Relaxed surfaces of CsTmHgS3 (Cmcm)

Miller indices refer to the conventional cell with roughly a = 4.1 Å, b = 15.9 Å, c = 10.7 Å. A slab's termination, or an adsorbate's site, needn't be the most stable one. Unless it was free, the lattice is the bulk crystal's, which may come from another functional.

A (130) slab (8 Cs, 8 Hg, 24 S and 8 Tm atoms), relaxed in r2SCAN+rVV10:
48
Lattice="9.8197 0 0 0 10.5516 0 0 0 28.024" pbc="T T F"
Hg 7.126 2.638 8.438
Cs 0.934 2.638 8.462
S 7.384 0.32 8.627
S 7.384 4.956 8.627
S 4.321 2.638 8.771
Tm 4.932 -0.001 9.539
Tm 4.932 5.276 9.539
S 5.434 7.914 9.483
Cs 8.993 7.914 9.523
S 2.23 5.59 9.73
S 2.23 10.237 9.73
Hg 2.879 7.914 10.018
Hg 4.184 2.638 11.323
S 1.67 2.638 11.946
Cs 8.028 2.638 11.899
S 5.013 0.412 12.11
S 5.013 4.864 12.11
Tm 2.293 5.295 12.451
Tm 2.293 10.533 12.451
S 2.939 7.914 12.835
S 9.449 5.646 12.871
Cs 6.47 7.914 12.949
S 9.449 10.182 12.871
Hg 0.388 7.914 13.4
Hg 1.704 2.638 14.624
Cs 5.442 2.638 15.075
S 2.463 0.37 15.153
S 8.973 2.638 15.189
S 2.463 4.906 15.153
Tm 9.619 0.019 15.573
Tm 9.619 5.257 15.573
S 6.899 5.687 15.914
S 6.899 10.14 15.914
S 0.422 7.914 16.078
Cs 3.884 7.914 16.125
Hg 7.727 7.914 16.701
Hg 9.032 2.638 18.006
S 9.682 0.314 18.294
S 9.682 4.962 18.294
Tm 6.98 0.001 18.485
Cs 2.919 2.638 18.501
S 6.478 2.638 18.541
Tm 6.98 5.275 18.485
S 7.591 7.914 19.253
S 4.528 5.596 19.397
S 4.528 10.231 19.397
Cs 1.158 7.914 19.562
Hg 4.786 7.914 19.587

A (130) slab (12 Cs, 12 Hg, 36 S and 12 Tm atoms), relaxed in r2SCAN+rVV10 with the first 24 atoms held:
72
Lattice="9.8197 0 0 0 10.5516 0 0 0 34.3884" pbc="T T F"
Hg 1.735 2.638 14.554
Cs 5.495 2.638 14.938
S 2.469 0.372 15.133
S 8.975 2.638 15.101
S 2.469 4.904 15.133
Tm 9.612 0 15.603
Tm 9.612 5.276 15.603
S 6.936 5.648 16.074
S 0.43 7.914 16.105
S 6.936 10.18 16.074
Cs 3.91 7.914 16.268
Hg 7.67 7.914 16.652
Hg 9.048 2.638 17.737
Cs 2.988 2.638 18.12
S 9.782 0.372 18.315
S 6.469 2.638 18.284
S 9.782 4.904 18.315
Tm 7.106 0 18.785
Tm 7.106 5.276 18.785
S 4.43 5.648 19.256
S 7.743 7.914 19.287
S 4.43 10.18 19.256
Cs 1.404 7.914 19.45
Hg 5.164 7.914 19.834
Cs 0.929 2.638 8.441
Hg 7.112 2.638 8.394
S 7.372 0.32 8.597
S 7.372 4.955 8.597
S 4.31 2.638 8.741
Tm 4.924 5.282 9.521
S 5.434 7.914 9.49
Tm 4.924 10.546 9.521
Cs 8.99 7.914 9.55
S 2.223 5.596 9.723
S 2.223 10.231 9.723
Hg 2.887 7.914 10.047
Hg 4.183 2.638 11.287
Cs 8.043 2.638 11.828
S 1.668 2.638 11.911
S 5.011 0.414 12.088
S 5.011 4.862 12.088
Tm 2.284 5.306 12.443
Tm 2.284 10.521 12.443
S 9.445 5.651 12.886
S 2.944 7.914 12.862
S 9.445 10.177 12.886
Cs 6.453 7.914 12.996
Hg 0.394 7.914 13.439
Hg 6.504 2.638 20.949
Cs 0.445 2.638 21.392
S 7.273 0.375 21.502
S 3.954 2.638 21.527
S 7.273 4.901 21.502
Tm 4.614 0.03 21.945
Tm 4.614 5.245 21.945
S 1.888 5.69 22.3
S 1.888 10.138 22.3
S 5.23 7.914 22.477
Cs 8.675 7.914 22.56
Hg 2.715 7.914 23.102
Hg 4.011 2.638 24.341
S 4.676 0.32 24.665
S 4.676 4.955 24.665
Cs 7.728 2.638 24.838
Tm 1.974 0.006 24.867
S 1.464 2.638 24.899
Tm 1.974 5.27 24.867
S 2.588 7.914 25.648
S 9.346 5.596 25.791
S 9.346 10.231 25.791
Cs 5.969 7.914 25.948
Hg 9.606 7.914 25.995
